Relaxed structures: amorphous SiO2/HfO2 with an oxide layer of 75% B and 25% V

Each slab has the added oxide between SiO2 below and HfO2 above. Learned potentials melted, quenched and relaxed it. DFT then relaxed only its middle, for up to 12 steps.

A slab (B6Hf24O110Si24V2), relaxed in r2SCAN:
166
Lattice="10.5 0 0 0 10.5 0 0 0 29" pbc="T T F"
O 0.076 7.246 5.096
O 2.615 6.814 5.272
O 7.717 6.801 5.625
O 3.907 4.44 5.676
O 1.752 9.341 5.737
O 5.443 2.107 5.762
O 6.523 4.466 5.813
Si 1.427 7.761 5.847
O 3.986 0.092 5.922
O 5.176 6.732 5.914
Si 9.23 7.217 6.025
Si 3.738 6.014 6.104
O 6.92 10.473 6.108
Si 5.208 3.607 6.239
O 9.103 8.836 6.21
Si 5.449 0.635 6.442
Si 6.545 5.991 6.381
Si 2.524 10.424 6.669
O 1.488 1.186 6.895
Si 8.323 10.082 6.878
O 9.348 0.839 7.08
O 10.342 3.313 7.109
O 9.539 5.99 7.069
O 1.266 7.563 7.464
Si 0.108 1.765 7.59
O 3.376 6.123 7.689
O 5.057 3.62 7.856
Si 10.142 4.735 7.89
O 6.45 5.825 8.032
O 5.37 0.556 8.061
O 2.964 9.984 8.188
O 7.96 9.428 8.305
O 1.083 5.178 8.5
Si 2.001 6.512 8.46
Si 5.653 4.68 8.919
Si 4.172 0.146 9.067
O 0.281 1.72 9.18
O 9.216 4.53 9.203
O 6.657 3.777 9.803
O 2.466 7.293 9.855
Si 8.06 9.097 9.851
O 4.492 9.231 9.918
O 3.757 1.349 9.984
O 4.515 5.166 10.011
O 7.54 7.552 10.117
Si 3.438 8.277 10.631
O 9.515 8.769 10.589
O 7.369 10.242 10.747
Si 0.246 1.995 10.787
Si 9.535 4.635 10.804
O 0.254 3.602 11.072
O 9.779 6.193 11.201
O 9.415 1.321 11.348
Si 8.758 7.445 11.266
O 1.572 1.348 11.445
Si 6.876 3.53 11.394
Si 3.154 1.688 11.468
O 3.333 3.27 11.587
Si 4.242 4.607 11.561
O 8.294 4.203 11.727
O 6.893 1.981 11.759
Si 7.967 0.787 11.852
O 3.256 8.661 12.13
O 5.67 4.211 12.19
O 3.929 0.71 12.481
O 3.509 5.72 12.458
O 7.978 7.808 12.607
O 5.5 6.847 12.772
Si 4.083 9.751 13.187
O 8.066 0.238 13.343
O 5.628 9.294 13.273
B 4.295 6.466 13.364
Si 6.557 7.904 13.438
O 10.119 0.285 14.491
B 8.764 0.516 14.52
O 3.207 9.719 14.488
O 3.892 6.812 14.576
O 7.031 7.537 14.881
O 5.884 2.445 15.204
B 0.509 0.89 15.35
O 8.145 0.929 15.639
O 0.392 2.204 15.609
B 2.352 9.593 15.566
O 1.542 0.162 15.887
V 6.599 1.607 16.347
O 2.374 8.538 16.385
O 1.732 3.999 16.513
O 9.237 6.503 16.545
B 0.918 2.946 16.645
O 5.501 5.541 16.587
Hf 4.029 6.996 16.609
Hf 7.212 6.798 16.725
O 5.585 0.308 16.75
O 5.59 8.118 16.954
B 10.175 6.715 17.459
O 6.731 2.66 17.824
O 0.605 2.614 17.971
O 0.437 5.744 18.139
O 10.394 7.961 18.135
O 3.552 5.756 18.247
O 7.779 8.089 18.267
O 3.545 0.282 18.425
O 3.735 3.192 18.381
O 7.164 5.551 18.427
O 3.637 8.311 18.395
Hf 5.482 4.323 18.485
Hf 5.327 9.632 18.462
O 10.428 10.404 18.495
Hf 1.983 4.223 18.558
Hf 1.916 9.505 18.634
O 7.466 10.473 18.584
V 8.942 9.453 18.995
Hf 0.136 1.671 19.822
Hf 7.256 1.703 19.839
Hf 3.716 1.746 19.874
O 8.944 2.706 19.851
Hf 7.288 6.861 19.919
Hf 3.742 6.969 19.935
O 5.57 8.063 19.907
O 5.574 2.873 20.049
Hf 0.225 6.795 19.955
O 1.88 2.829 20.102
O 1.855 8.103 20.051
O 5.404 0.327 20.239
O 1.868 0.281 20.28
O 1.928 5.548 20.311
O 5.354 5.541 20.262
O 9.057 8.309 20.297
O 8.966 0.257 20.402
O 9.013 5.749 20.388
O 0.199 1.466 22.016
O 3.69 1.465 22.015
O 7.196 1.461 22.013
O 0.202 6.713 21.997
O 3.685 6.713 21.998
O 7.196 6.707 21.994
O 0.198 4.183 22.208
O 3.697 4.184 22.209
O 7.197 4.179 22.199
O 0.2 9.437 22.198
O 3.696 9.438 22.198
O 7.197 9.434 22.192
Hf 1.947 0.057 22.496
Hf 5.448 0.051 22.491
Hf 8.949 0.051 22.491
Hf 1.947 5.301 22.487
Hf 5.448 5.295 22.482
Hf 8.947 5.294 22.482
Hf 0.197 2.714 23.603
Hf 3.697 2.714 23.602
Hf 7.197 2.712 23.599
Hf 0.199 7.961 23.583
Hf 3.696 7.962 23.584
Hf 7.198 7.96 23.578
O 5.446 6.666 23.949
O 1.946 1.418 23.978
O 5.448 1.416 23.968
O 8.947 1.414 23.971
O 1.947 3.863 24.021
O 5.45 3.86 24.021
O 8.944 3.859 24.02
O 1.946 6.668 23.962
O 8.949 6.664 23.95
O 1.948 9.111 24.015
O 5.449 9.107 24.01
O 8.946 9.104 24.008

A slab (B6Hf24O110Si24V2), relaxed in r2SCAN:
166
Lattice="10.5 0 0 0 10.5 0 0 0 29" pbc="T T F"
O 3.533 9.895 5.227
O 1.272 0.677 5.316
O 3.287 2.171 5.283
O 3.229 7.18 5.577
O 9.991 2.781 5.67
Si 2.821 0.724 5.83
O 2.45 4.68 5.794
O 9.232 0.253 6.019
O 5.011 3.895 5.971
Si 0.002 1.269 6.077
O 7.404 2.807 6.127
Si 3.462 3.5 6.19
Si 3.416 8.642 6.258
Si 2.376 6.126 6.488
Si 8.826 3.444 6.598
O 0.836 6.633 6.65
O 8.62 5.064 6.697
Si 6.089 3.212 6.974
O 1.993 8.897 7.054
O 7.237 9.408 7.145
O 4.726 8.61 7.191
Si 8.752 9.887 7.319
O 3.221 0.674 7.436
O 6.768 6.92 7.391
O 9.786 8.64 7.491
O 0.48 1.343 7.637
Si 0.744 7.982 7.58
O 5.498 1.942 7.796
O 3.233 3.182 7.789
Si 7.53 5.58 7.813
Si 6.188 8.374 7.809
O 6.457 4.384 8.026
O 3.021 6.167 8.003
O 9.069 2.975 8.14
Si 3.953 1.817 8.338
O 8.807 0.345 8.638
Si 9.789 1.639 8.697
O 1.197 7.567 9.124
O 7.922 5.791 9.389
Si 2.685 6.931 9.417
O 6.214 8.571 9.381
O 3.685 1.676 9.902
O 3.702 8.12 9.903
O 10.326 1.765 10.206
Si 5.075 8.726 10.505
O 2.866 5.843 10.596
O 5.503 5.263 10.777
Si 7.168 5.376 10.784
O 4.933 10.255 10.909
Si 4.615 1.279 11.172
O 5.836 2.3 11.158
O 7.751 3.962 11.291
Si 4.031 5.199 11.525
O 8.114 1.392 11.683
Si 9.714 1.461 11.673
O 5.737 8.065 11.801
O 3.377 3.72 11.869
O 7.725 6.456 11.853
O 8.364 9.004 11.949
Si 7.155 2.642 11.999
O 10.208 0.024 12.257
Si 7.249 7.887 12.387
B 9.6 9.29 12.461
O 10.086 2.775 12.556
O 4.025 1.42 12.679
O 4.144 5.936 12.957
Si 3.127 2.694 13.097
O 10.285 8.354 13.201
O 1.777 1.752 13.459
O 6.984 2.861 13.61
O 6.223 5.235 13.834
Si 10.153 3.571 13.954
O 6.977 8.013 13.973
O 1.043 4.399 14.066
B 4.965 5.757 14.053
O 8.876 4.507 14.217
B 6.212 9.068 14.442
O 6.729 10.369 14.351
O 3.244 3.57 14.469
Si 7.28 4.218 14.5
O 2.284 7.787 14.735
V 0.686 8.309 14.751
B 2.123 4.258 14.931
V 1.079 1.23 14.955
O 4.991 8.9 14.969
O 10.249 2.353 15.106
O 0.597 10.123 15.079
O 4.532 6.075 15.281
B 7.274 0.123 15.57
O 10.385 7.55 15.902
O 7.532 1.374 16.046
O 7.158 4.34 16.126
Hf 3.921 7.747 16.121
O 2.173 1.53 16.183
O 2.021 4.66 16.206
O 7.536 9.521 16.362
O 2.537 8.88 17.173
O 5.649 7.796 17.528
O 9.597 0.106 17.794
O 4.469 0.21 17.8
Hf 8.161 1.508 17.876
O 4.034 3.325 17.884
O 9.259 3.379 17.859
Hf 7.737 4.786 17.942
O 3.498 6.514 17.86
Hf 3.047 1.492 18.019
O 8.554 6.758 18.042
Hf 2.565 4.801 18.07
Hf 7.445 8.576 18.062
B 1.873 9.135 18.263
O 6.893 2.949 18.736
O 7.051 0.094 18.816
O 1.622 2.869 18.832
O 1.795 10.471 18.811
O 0.912 8.354 18.929
O 0.854 5.363 19.026
O 6.158 5.335 19.08
Hf 4.873 6.974 19.33
Hf 10.052 6.849 19.43
Hf 5.164 3.524 19.52
Hf 10.381 3.478 19.505
Hf 5.194 10.166 19.537
Hf 10.361 10.242 19.495
O 6.331 8.404 19.785
O 4.13 1.625 19.949
O 9.424 1.625 19.941
O 9.073 8.669 19.913
O 3.761 5.061 19.967
O 9.01 5.07 19.976
O 3.794 8.659 19.958
O 5.026 3.374 21.612
O 10.278 3.369 21.628
O 5.027 6.876 21.608
O 10.278 6.871 21.629
O 5.025 10.377 21.611
O 10.277 10.367 21.626
O 2.501 3.374 21.81
O 7.752 3.377 21.817
O 2.498 6.874 21.805
O 7.754 6.879 21.817
O 2.498 10.371 21.807
O 7.75 10.38 21.818
Hf 3.618 1.624 22.093
Hf 8.869 1.627 22.113
Hf 3.617 5.126 22.093
Hf 8.869 5.127 22.113
Hf 3.616 8.624 22.09
Hf 8.868 8.63 22.111
Hf 1.038 3.371 23.207
Hf 6.279 3.378 23.2
Hf 1.036 6.872 23.207
Hf 6.279 6.879 23.197
Hf 1.036 10.37 23.206
Hf 6.277 10.379 23.2
O 2.188 1.62 23.625
O 4.987 1.631 23.568
O 7.429 1.63 23.635
O 10.246 1.621 23.581
O 2.184 5.125 23.625
O 4.986 5.131 23.567
O 7.426 5.129 23.63
O 10.241 5.12 23.586
O 2.185 8.619 23.625
O 4.986 8.629 23.564
O 7.426 8.63 23.631
O 10.241 8.627 23.584

A slab (B6Hf24O110Si24V2), relaxed in r2SCAN:
166
Lattice="10.5 0 0 0 10.5 0 0 0 29" pbc="T T F"
O 6.418 1.572 5.294
O 6.151 4.342 5.32
O 4.098 6.416 5.295
O 1.29 6.825 5.339
O 9.166 7.465 5.439
O 8.534 3.008 5.467
O 7.341 9.453 5.601
O 0.769 2.7 5.866
Si 6.956 3.012 5.863
O 10.021 4.987 5.929
Si 5.498 5.743 5.927
O 6.619 6.899 5.871
O 4.811 10.078 5.859
Si 2.75 7.057 6.034
Si 6.309 0.128 6.053
Si 10.364 6.546 6.069
Si 7.791 7.989 6.154
O 2.642 0.963 6.324
Si 9.867 3.431 6.274
O 2.774 8.665 6.265
Si 3.431 10.082 6.688
Si 2.055 2.389 6.822
O 3.116 3.634 6.842
O 5.06 5.32 7.434
O 2.64 6.227 7.428
O 6.863 2.955 7.496
O 6.517 0.387 7.638
O 10.346 6.828 7.68
O 9.66 3.035 7.849
Si 3.524 4.917 7.787
O 8.091 8.083 7.761
O 3.594 10.123 8.294
O 1.585 2.335 8.38
Si 6.589 1.735 8.524
Si 9.029 7.041 8.6
O 8.13 5.674 8.774
Si 0.11 2.348 8.93
O 10.333 0.784 9.197
O 5.026 1.948 9.15
O 3.268 4.717 9.304
Si 6.84 5.398 9.731
O 7.583 1.429 9.785
Si 3.984 9.726 9.848
O 9.383 7.517 10.081
O 6.521 4.008 10.241
O 6.04 6.714 10.243
O 3.786 8.13 10.171
O 0.195 3.264 10.278
O 0.945 9.062 10.372
O 3.205 0.47 10.528
Si 4.075 1.896 10.51
Si 0.147 10.448 10.565
O 5.413 9.901 10.723
O 1.105 6.3 10.763
Si 0.271 7.649 10.922
O 2.972 2.917 11.017
Hf 2.392 4.781 10.993
Si 4.699 7.136 11.127
O 9.141 10.165 11.08
Si 8.158 0.95 11.236
O 0.804 1.022 11.617
O 3.873 5.845 11.625
Si 0.088 2.471 11.71
O 5.102 1.799 11.763
O 9.016 2.171 11.918
Si 5.571 0.304 12.101
O 7.144 0.425 12.373
O 10.499 7.929 12.491
O 5.048 7.816 12.575
O 0.88 3.537 12.688
O 4.854 0.018 13.537
O 9.381 4.265 13.631
B 0.238 4.135 13.775
O 2.723 7.404 13.95
Si 4.344 7.436 14.013
Hf 0.889 8.07 14.183
O 4.926 6.054 14.597
O 1.334 10.018 14.604
B 5.749 4.979 14.735
O 7.123 5.175 14.715
O 0.936 4.549 14.849
B 4.667 10.018 14.797
Si 8.348 4.121 14.878
O 5.254 3.713 14.954
O 4.706 8.681 15.043
O 7.785 2.64 15.076
O 10.293 6.603 15.19
O 7.159 0.125 15.444
Hf 6.008 2.023 15.582
B 0.43 10.143 15.61
O 10.16 8.97 15.715
O 4.559 0.458 15.831
B 0.132 5.311 15.77
O 7.764 7.816 16.044
O 9.372 4.448 16.125
O 0.192 0.639 16.487
V 7.296 9.343 16.506
Hf 9.693 7.423 17.037
O 0.511 5.66 17.12
O 4.127 4.841 17.495
O 5.798 2.299 17.575
O 5.942 9.361 17.591
O 8.463 9.612 17.849
O 3.087 9.414 17.891
Hf 4.424 0.311 18.044
O 3.368 2.149 17.974
O 8.495 2.427 17.98
O 8.474 5.995 18.051
Hf 9.789 0.888 18.218
Hf 9.838 4.385 18.307
O 0.35 8.358 18.331
O 0.459 2.699 18.493
V 4.428 3.656 18.467
Hf 1.826 9.115 19.325
Hf 7.136 2.267 19.405
O 5.946 4.104 19.362
O 0.771 0.399 19.477
O 5.936 0.517 19.492
Hf 2.042 2.085 19.514
Hf 7.138 5.994 19.538
O 5.942 7.529 19.461
Hf 7.079 9.198 19.504
O 0.724 5.318 19.605
O 8.459 0.61 19.941
O 3.274 3.803 19.896
O 2.392 7.189 19.943
O 3.266 0.462 19.954
O 8.484 4.08 19.962
O 8.391 7.619 20.042
B 1.632 6.062 20.2
O 1.969 2.256 21.602
O 7.218 2.256 21.605
O 1.969 5.758 21.602
O 7.218 5.757 21.604
O 1.969 9.256 21.602
O 7.219 9.254 21.604
O 4.498 2.255 21.8
O 9.746 2.253 21.804
O 4.498 5.754 21.799
O 9.747 5.753 21.802
O 4.497 9.256 21.799
O 9.747 9.254 21.801
Hf 3.386 0.506 22.086
Hf 8.636 0.501 22.089
Hf 3.385 4.006 22.085
Hf 8.634 4.003 22.09
Hf 3.385 7.505 22.084
Hf 8.634 7.503 22.09
Hf 0.722 2.253 23.189
Hf 5.971 2.254 23.19
Hf 0.722 5.752 23.189
Hf 5.971 5.754 23.189
Hf 0.723 9.252 23.188
Hf 5.97 9.254 23.188
O 2.019 0.505 23.558
O 4.826 0.506 23.611
O 7.268 0.503 23.562
O 10.077 0.502 23.614
O 2.017 4.005 23.557
O 4.826 4.006 23.613
O 7.267 4.006 23.563
O 10.077 4.003 23.617
O 2.018 7.505 23.56
O 4.827 7.505 23.611
O 7.268 7.505 23.564
O 10.078 7.503 23.614

A slab (B6Hf24O110Si24V2), relaxed in r2SCAN:
166
Lattice="10.5 0 0 0 10.5 0 0 0 29" pbc="T T F"
O 5.259 4.156 5.333
O 2.559 4.74 5.263
O 4.433 6.752 5.277
O 10.474 4.151 5.6
Si 4.066 5.213 5.711
O 2.59 8.597 5.71
O 5.955 1.586 5.818
O 5.133 9.379 5.773
O 7.864 3.404 6.011
O 10.284 9.016 5.988
Si 4.122 8.143 6.116
Si 6.244 3.152 6.197
Si 1.242 4.993 6.215
O 0.971 6.608 6.246
O 7.634 10.082 6.274
Si 6.064 0.06 6.431
Si 1.165 8.214 6.417
Si 9.262 3.897 6.675
Si 8.955 9.348 6.913
O 3.843 5.244 7.31
O 9.126 5.378 7.317
O 8.441 7.936 7.487
O 5.896 3.523 7.743
O 4.256 7.725 7.714
O 1.379 4.453 7.766
O 5.434 0.229 7.931
O 9.848 2.943 7.889
O 1.408 8.662 7.95
O 6.817 6.023 8.091
O 9.446 10.3 8.127
Si 8.358 6.497 8.167
Si 3.867 6.323 8.504
Si 6.134 4.733 8.804
Si 0.545 3.571 8.864
O 7.508 0.785 9.235
Si 5.973 0.375 9.421
O 2.641 6.795 9.402
O 4.855 5.498 9.491
Si 1.776 8.171 9.475
Si 8.813 10.458 9.612
O 1.154 2.361 9.705
O 8.777 6.457 9.69
O 0.202 4.753 9.964
O 5.473 1.736 10.106
O 6.878 4.032 10.063
O 5.83 9.444 10.235
O 0.501 7.554 10.281
O 2.471 9.387 10.318
O 8.365 9.079 10.371
Si 10.153 6.184 10.471
O 9.519 0.794 10.773
Si 6.31 2.823 10.993
Si 1.131 2.273 11.347
Si 7.01 8.881 11.252
Si 2.653 10.298 11.686
O 1.343 0.731 11.829
O 3.819 0.942 11.795
O 7.581 2.284 11.824
O 2.407 3.172 11.776
O 7.099 7.361 11.901
O 10.256 2.791 12.034
O 5.119 3.296 11.989
O 9.695 6.074 12.037
Si 9.06 1.668 12.091
Si 3.757 2.49 12.342
O 6.848 9.836 12.529
V 8.266 6.473 12.945
O 2.913 9.326 12.916
O 9.065 0.909 13.495
O 7.727 5.098 13.623
B 3.669 8.445 13.646
O 3.028 7.257 13.834
O 3.589 2.624 13.964
Si 6.145 9.915 13.995
O 5.547 0.931 14.129
O 4.945 8.793 14.071
O 8.855 7.339 14.33
O 1.738 5.422 14.714
B 2.837 6.233 14.727
O 5.934 3.756 14.894
V 4.994 2.359 14.972
O 7.321 9.886 15.085
O 9.478 2.947 15.39
Hf 8.806 0.771 15.456
B 9.515 6.854 15.478
O 3.829 6.048 15.648
Hf 7.848 3.976 15.687
O 9.381 5.53 15.834
Hf 0.732 4.327 16.062
O 10.368 7.647 16.126
O 7.246 2.015 16.161
O 10.393 10.296 16.239
O 1.383 2.567 16.389
O 4.346 2.102 16.48
B 3.656 5.423 16.838
Si 0.405 8.923 16.979
O 2.348 5.239 17.337
O 6.446 8.574 17.419
O 1.944 8.713 17.364
B 6.7 9.889 17.41
O 4.717 4.946 17.495
O 7.957 10.455 17.488
O 7.838 4.019 17.721
O 5.673 0.231 17.926
O 2.297 0.657 17.993
O 0.175 4.107 18.139
O 8.232 6.876 18.058
Hf 0.775 2.007 18.187
Hf 7.277 1.984 18.243
O 9.292 1.711 18.433
Hf 3.974 1.762 18.466
B 7.149 7.691 18.493
O 10.33 8.954 18.531
O 5.586 2.925 18.998
Hf 9.016 5.347 18.952
O 5.938 7.081 19.039
O 2.432 2.966 19.121
Hf 2.069 9.591 19.245
Hf 5.524 5.069 19.315
Hf 1.942 4.91 19.371
O 3.608 8.403 19.543
O 7.53 8.698 19.53
Hf 9.011 10.198 19.451
Hf 5.378 9.157 19.573
O 3.932 0.395 19.918
O 0.457 0.524 19.914
O 3.713 5.636 19.94
O 0.299 5.948 19.893
O 7.331 0.812 19.951
O 7.403 5.308 20.024
O 2.061 4.561 21.574
O 5.563 4.562 21.575
O 9.064 4.561 21.573
O 2.063 9.81 21.576
O 5.561 9.811 21.576
O 9.065 9.811 21.576
O 2.063 1.836 21.768
O 5.563 1.837 21.77
O 9.06 1.837 21.768
O 2.062 7.088 21.766
O 5.563 7.088 21.769
O 9.062 7.087 21.768
Hf 0.311 0.722 22.058
Hf 3.812 0.721 22.059
Hf 7.311 0.722 22.059
Hf 0.311 5.972 22.056
Hf 3.812 5.973 22.057
Hf 7.312 5.973 22.057
Hf 2.063 3.308 23.157
Hf 5.563 3.308 23.158
Hf 9.062 3.308 23.157
Hf 2.062 8.557 23.158
Hf 5.563 8.558 23.159
Hf 9.063 8.557 23.159
O 0.311 4.602 23.531
O 3.811 4.602 23.531
O 7.314 4.601 23.531
O 0.313 9.852 23.533
O 3.812 9.851 23.534
O 7.312 9.85 23.533
O 0.311 2.161 23.581
O 3.812 2.161 23.584
O 7.312 2.16 23.586
O 0.313 7.41 23.582
O 3.811 7.41 23.583
O 7.313 7.409 23.585

A slab (B6Hf24O110Si24V2), relaxed in r2SCAN:
166
Lattice="10.5 0 0 0 10.5 0 0 0 29" pbc="T T F"
O 8.712 0.802 5.291
O 0.924 1.578 5.406
O 3.072 6.178 5.447
O 3.571 0.845 5.458
O 9.361 3.34 5.533
O 2.744 3.464 5.547
O 8.337 8.736 5.732
O 6.132 10.405 5.689
Si 9.87 1.815 5.871
O 0.664 5.128 5.854
O 8.807 6.131 5.942
O 4.128 8.732 5.917
Si 2.43 1.911 5.975
Si 7.721 10.218 6.035
Si 2.249 4.91 6.095
Si 4.583 10.281 6.216
Si 9.651 4.77 6.277
Si 3.612 7.319 6.503
Si 8.448 7.494 6.773
O 4.711 6.505 7.381
O 9.931 1.533 7.474
O 7.008 7.413 7.467
O 2.352 7.602 7.513
O 2.51 1.845 7.602
O 7.852 10.403 7.647
O 2.392 4.998 7.72
O 4.439 0.126 7.819
O 9.295 4.494 7.849
O 7.606 2.42 8.143
O 9.434 7.773 8.051
O 6.715 4.896 8.231
Si 6.062 6.389 8.242
Si 8.604 1.15 8.328
Si 3.667 1.329 8.621
Si 7.96 3.932 8.602
Si 2.115 6.365 8.552
O 4.771 2.489 8.997
O 0.682 6.498 9.286
Si 9.928 7.478 9.536
O 8.985 0.76 9.83
O 5.919 6.798 9.805
O 2.85 0.799 9.894
O 3.069 6.52 9.867
O 3.051 3.803 10.203
O 8.288 3.845 10.168
O 10.143 8.893 10.279
Si 4.569 3.206 10.465
O 8.931 6.688 10.519
O 0.323 3.544 10.702
O 5.639 4.38 10.728
Si 9.714 10.307 10.919
Si 1.821 3.794 11.237
Si 5.799 5.93 11.179
O 0.621 0.477 11.31
Si 2.163 0.852 11.333
Si 9.327 3.568 11.356
Si 2.959 6.449 11.488
O 4.585 2.219 11.74
O 2.113 2.37 12.03
O 1.971 5.225 11.989
O 4.474 6.3 12.018
Si 8.668 6.272 12.06
O 2.402 7.803 12.148
O 8.908 2.305 12.227
O 7.052 6.226 12.167
O 8.771 10.273 12.249
O 3.021 10.373 12.281
O 9.262 4.809 12.369
Si 2.633 9.037 13.149
Si 8.587 1.086 13.238
O 9.5 7.147 13.165
V 3.743 2.23 13.449
O 3.957 3.72 13.902
O 1.224 9.333 13.863
O 7.175 1.227 13.967
O 3.831 8.827 14.237
O 4.897 1.255 14.341
O 2.262 1.671 14.334
O 9.703 1.053 14.4
B 6.163 1.529 14.863
V 9.879 6.747 14.878
Hf 0.926 0.403 14.974
O 10.012 5.163 15.413
B 4.044 9.456 15.435
O 8.413 7.338 15.581
O 0.633 7.311 15.881
O 2.885 10.137 15.957
O 6.28 2.03 16.098
O 5.149 9.42 16.174
O 2.521 5.271 16.403
O 10.359 9.729 16.554
B 2.816 0.741 16.799
O 1.524 1.254 16.86
B 8.262 7.76 16.915
O 8.079 9.291 16.991
B 9.143 10.167 17.032
Hf 0.676 5.465 17.195
B 2.968 4.355 17.301
O 3.818 1.167 17.575
O 4.29 4.143 17.625
O 7.051 7.297 17.622
O 9.177 0.802 17.815
O 9.392 7.303 17.762
O 6.861 4.133 17.919
O 4.536 7.444 17.919
Hf 5.686 2.414 18.019
O 1.857 3.809 17.98
O 9.831 4.022 17.953
Hf 5.918 9.077 17.997
Hf 0.566 8.609 18.184
O 6.352 0.497 18.324
Hf 5.632 5.702 18.323
Hf 0.45 2.298 18.351
O 1.527 6.856 18.548
O 2.258 9.36 18.82
Hf 8.373 4.087 19.444
Hf 3.298 7.553 19.465
Hf 3.334 0.612 19.573
Hf 8.01 0.627 19.567
O 1.657 1.548 19.614
O 7.148 2.404 19.616
Hf 8.365 7.345 19.595
O 7.326 9.116 19.627
O 7.085 5.788 19.761
O 9.977 9.016 19.774
O 4.556 9.243 19.832
O 4.603 2.084 19.871
O 9.617 2.241 19.917
O 4.416 5.882 19.899
O 9.65 5.75 19.985
O 3.333 0.479 21.604
O 8.585 0.473 21.603
O 3.333 3.967 21.595
O 8.588 3.985 21.595
O 3.339 7.456 21.601
O 8.591 7.484 21.593
O 0.611 0.475 21.809
O 5.857 0.477 21.799
O 0.61 3.978 21.797
O 5.862 3.976 21.783
O 0.618 7.479 21.794
O 5.864 7.472 21.784
Hf 4.741 2.227 22.085
Hf 9.999 2.228 22.087
Hf 4.742 5.722 22.079
Hf 9.998 5.73 22.08
Hf 4.75 9.221 22.082
Hf 9.998 9.225 22.092
Hf 2.083 0.474 23.193
Hf 7.329 0.477 23.183
Hf 2.082 3.974 23.184
Hf 7.326 3.98 23.175
Hf 2.082 7.47 23.186
Hf 7.332 7.475 23.175
O 8.618 2.234 23.549
O 8.619 5.734 23.546
O 3.374 9.217 23.549
O 0.931 2.228 23.617
O 3.372 2.227 23.561
O 6.179 2.233 23.608
O 0.929 5.728 23.613
O 3.372 5.713 23.555
O 6.177 5.726 23.605
O 0.933 9.22 23.623
O 6.183 9.223 23.607
O 8.621 9.226 23.559

A slab (B6Hf24O110Si24V2), relaxed in r2SCAN:
166
Lattice="10.5 0 0 0 10.5 0 0 0 29" pbc="T T F"
O 4.519 5.859 5.238
O 4.384 8.617 5.34
O 6.736 7.377 5.377
O 4.951 3.143 5.573
O 8.844 5.83 5.715
O 5.227 0.574 5.775
Si 5.155 7.275 5.761
O 8.979 3.137 5.914
O 2.621 10.382 6.027
O 0.638 4.596 6.172
Si 4.517 4.554 6.229
Si 4.161 9.939 6.246
Si 8.043 7.101 6.312
O 8.569 0.456 6.42
Si 9.541 4.578 6.431
O 9.036 8.365 6.374
O 1.422 2.11 6.482
Si 5.426 1.963 6.59
Si 8.461 1.982 6.936
O 3.075 4.313 6.922
Si 1.624 3.633 7.036
Si 1.598 0.597 7.062
O 6.899 2.22 7.155
Si 9.264 9.726 7.21
O 5.689 4.797 7.336
O 0.322 10.137 7.255
O 5.017 7.252 7.387
O 7.51 6.721 7.809
O 4.508 1.939 7.943
O 4.37 9.854 7.886
O 9.303 4.631 8.064
Si 6.006 6.187 8.108
O 9.339 2.092 8.317
O 2.257 0.732 8.541
O 1.1 3.578 8.589
Si 3.866 0.668 8.727
O 8.564 9.489 8.678
Si 10.008 3.449 8.949
O 5.754 5.97 9.704
O 1.34 6.548 9.89
O 5.301 3.428 10.135
O 4.431 0.824 10.224
Si 8.858 9.443 10.262
O 9.673 3.632 10.496
O 10.261 8.674 10.532
Si 5.837 4.8 10.832
O 8.854 0.452 10.871
Si 0.162 7.162 10.889
Si 5.107 2.068 11.009
O 9.347 6.241 10.964
O 7.716 8.603 11.044
Si 2.266 6.241 11.22
O 7.36 4.648 11.305
O 3.633 7.079 11.343
Si 8.943 4.758 11.425
O 6.596 1.758 11.544
O 2.538 4.664 11.455
O 5.321 9.076 11.832
Si 7.971 1.091 12.076
O 4.036 2.469 12.183
O 4.973 4.9 12.24
O 1.098 6.871 12.221
O 2.675 9.281 12.186
Si 3.989 8.313 12.34
Si 6.85 8.947 12.365
Si 3.613 4.008 12.495
O 8.899 2.074 12.941
O 9.471 4.381 12.91
O 7.411 10.36 12.977
B 9.769 3.089 13.26
B 2.129 9.793 13.305
O 6.913 7.954 13.615
O 0.816 9.721 13.614
O 0.432 2.82 13.921
O 4.226 7.879 13.875
O 2.888 4.016 13.953
O 2.994 10.421 14.166
Si 1.666 3.367 14.83
O 9.451 9.732 14.935
B 0.294 9.777 14.885
Hf 5.716 8.025 15.196
O 4.777 1.422 15.31
O 2.258 1.991 15.533
O 6.459 3.844 15.486
B 8.29 10.14 15.475
O 7.95 0.961 15.591
V 3.321 0.615 15.703
O 5.783 6.149 15.687
B 5.623 4.84 15.877
O 1.161 4.322 16.023
O 1.073 9.779 16.019
O 7.462 9.183 16.065
O 4.426 9.425 16.124
Hf 6.41 1.994 16.161
O 4.457 4.444 16.625
O 3.108 0.579 17.546
O 6.172 0.219 17.849
O 10.027 2.531 17.751
O 5.832 2.696 17.946
Hf 0.783 4.018 17.95
O 9.633 7.99 17.901
O 6.042 8.057 17.937
O 9.508 10.482 17.929
O 2.609 8.393 18.042
Hf 0.709 9.379 17.96
Hf 4.413 9.489 18.147
O 2.756 3.368 18.213
Hf 7.81 9.424 18.184
V 4.665 4.2 18.344
O 6.155 5.072 18.36
O 9.357 4.882 18.56
O 1.073 5.832 18.981
O 1.077 0.414 19.314
O 4.079 5.688 19.294
Hf 9.747 1.505 19.361
Hf 2.686 1.739 19.403
B 8.34 4.509 19.413
Hf 6.075 1.49 19.535
Hf 6.067 6.784 19.483
Hf 9.68 6.788 19.459
Hf 2.573 7.051 19.506
O 4.357 0.435 19.715
O 7.867 0.532 19.683
O 8.053 3.227 19.838
O 0.886 2.926 19.942
O 0.801 8.192 19.935
O 4.429 8.179 19.928
O 7.841 8.175 19.851
O 4.504 3.042 19.955
O 7.856 5.663 20.023
O 2.652 1.844 21.599
O 6.144 1.842 21.6
O 9.639 1.842 21.601
O 2.648 7.1 21.574
O 6.141 7.096 21.578
O 9.64 7.097 21.575
O 2.648 4.371 21.784
O 6.144 4.369 21.794
O 9.644 4.368 21.789
O 2.651 9.627 21.772
O 6.153 9.625 21.775
O 9.648 9.626 21.773
Hf 0.897 3.256 22.081
Hf 4.396 3.253 22.086
Hf 7.893 3.254 22.087
Hf 0.899 8.511 22.052
Hf 4.4 8.508 22.054
Hf 7.899 8.507 22.056
Hf 2.651 0.587 23.176
Hf 6.151 0.587 23.179
Hf 9.649 0.586 23.178
Hf 2.647 5.849 23.163
Hf 6.144 5.849 23.17
Hf 9.646 5.848 23.165
O 0.895 7.141 23.524
O 4.393 7.14 23.531
O 7.893 7.141 23.532
O 0.898 1.882 23.551
O 4.398 1.881 23.56
O 7.893 1.883 23.561
O 0.898 4.701 23.599
O 4.393 4.698 23.606
O 7.896 4.701 23.604
O 0.9 9.938 23.59
O 4.402 9.937 23.59
O 7.903 9.938 23.595
